Relaxed structures from a DFT study of the aqueous cleavage of the Si-Si bond of Si(OH)3-SiH3 (a cluster model of silicon) by HF2⁻; no further explicit waters

They can include metastable forms and fragments. Learned potentials proposed many of the starting structures.

The reactants' complex (2 F, 7 H, 3 O and 2 Si atoms, charge -1, singlet), relaxed in B3LYP-D4 in a continuum of water:
14
pbc="F F F"
O -1.885 -1.64 0.361
Si -0.651 -0.567 0.164
O 0.709 -1.218 0.823
O -1.053 0.834 0.925
Si -0.428 -0.253 -2.145
F 1.045 2.323 1.537
F 2.539 0.603 1.388
H -2.13 -1.912 1.26
H 1.458 -0.605 1.039
H -0.323 1.462 1.165
H -0.101 -1.527 -2.839
H -1.678 0.294 -2.739
H 0.671 0.714 -2.411
H 1.826 1.491 1.474

The products' complex (2 F, 7 H, 3 O and 2 Si atoms, charge -1, singlet), relaxed in B3LYP-D4 in a continuum of water:
14
pbc="F F F"
O 1.784 -0.877 -0.296
Si 0.401 -1.189 -1.127
O -0.352 0.155 -1.474
O -0.519 -2.325 -0.377
Si -0.851 1.297 1.792
F 0.843 -2.006 -2.46
F 0.595 2.236 -1.98
H 2.33 -1.625 -0.01
H -1.927 1.81 0.912
H -0.965 -2.07 0.444
H 0.467 1.789 1.328
H -0.866 -0.186 1.795
H -1.089 1.777 3.178
H 0.149 1.211 -1.725

An intermediate (2 F, 7 H, 3 O and 2 Si atoms, charge -1, singlet), relaxed in B3LYP-D4 in a continuum of water:
14
pbc="F F F"
O 1.806 0.474 0.429
Si 0.35 -0.328 0.143
O 0.314 -1.608 -0.949
O 0 0.754 -1.253
Si -1.572 0.301 1.351
F 0.696 -1.461 1.466
F 1.151 0.582 -3.358
H 2.284 0.12 1.193
H 0.478 -2.461 -0.522
H -0.056 1.692 -1.016
H -2.558 -0.819 1.388
H -1.258 0.621 2.775
H -2.304 1.482 0.806
H 0.669 0.651 -2.451
